Relaxed structures: Pa-3 CuS2(100) on Pa-3 PdAs2(100)

1 cell of CuS2(100) on 1 of PdAs2(100), with [010] along [010]; the film is strained by +4.3% and +4.3% in the plane and −3.7% along its normal. The learned potential PET-MAD placed the film on the substrate, for up to three pairs of terminations. DFT then relaxed up to 6 Å on each side of the interface, with the rest of the substrate held and the rest of the film rigid, and the same atoms of each slab alone.

The interface (16 As, 8 Cu, 8 Pd and 16 S atoms), relaxed in r2SCAN+rVV10:
48
Lattice="6.01 0 0 0 6.01 0 0 0 34.56" pbc="T T F"
As 5.234 0.868 6.544
As 3.777 3.872 6.542
Pd 3.049 0.061 7.296
Pd 5.965 3.07 7.295
As 2.318 2.389 7.77
As 0.685 5.396 7.77
As 5.302 2.295 9.526
As 3.713 5.301 9.529
Pd 2.995 2.997 10.198
Pd 0.011 6.003 10.2
As 2.297 0.705 10.882
As 0.71 3.709 10.88
As 5.314 0.681 12.51
As 3.702 3.686 12.509
Pd 6.004 2.985 13.192
Pd 3.013 5.99 13.192
As 2.31 2.283 13.895
As 0.697 5.288 13.895
As 5.306 2.257 15.483
As 3.711 5.262 15.483
Pd 2.997 2.947 16.175
Pd 0.01 5.952 16.175
As 2.317 0.647 16.854
As 0.69 3.653 16.854
S 5.366 0.589 18.478
S 3.651 3.593 18.478
Cu 2.972 0.075 19.116
Cu 0.033 3.08 19.116
S 2.431 2.455 19.672
S 0.575 5.461 19.672
S 5.428 2.462 21.27
S 3.588 5.468 21.269
Cu 5.992 0.079 21.836
Cu 3.023 3.084 21.834
S 2.419 0.623 22.459
S 0.586 3.631 22.458
S 5.416 0.606 24.041
S 3.6 3.607 24.034
Cu 3.029 0.014 24.663
Cu 5.989 3.019 24.663
S 2.39 2.398 25.135
S 0.609 5.406 25.146
S 5.437 2.545 26.991
S 3.579 5.547 26.993
Cu 0.187 0.142 27.249
Cu 2.8 3.14 27.245
S 2.347 0.806 28.023
S 0.655 3.81 28.028

The strained slab of Pa-3 CuS2(100) alone (8 Cu and 16 S atoms), relaxed in r2SCAN+rVV10:
24
Lattice="6.01 0 0 0 6.01 0 0 0 23.04" pbc="T T F"
S 5.335 0.829 6.753
S 3.676 3.834 6.753
Cu 3.164 0.13 7.468
Cu 5.842 3.127 7.466
S 2.423 2.571 7.781
S 0.578 5.578 7.783
S 5.399 2.431 9.612
S 3.615 5.436 9.61
Cu 0.014 0.048 10.099
Cu 2.988 3.053 10.096
S 2.413 0.619 10.731
S 0.59 3.627 10.729
S 5.415 0.621 12.322
S 3.599 3.622 12.315
Cu 3.028 0.029 12.944
Cu 5.988 3.033 12.943
S 2.389 2.412 13.416
S 0.608 5.42 13.427
S 5.436 2.559 15.272
S 3.578 5.562 15.273
Cu 0.186 0.157 15.53
Cu 2.799 3.154 15.526
S 2.346 0.821 16.304
S 0.654 3.824 16.309
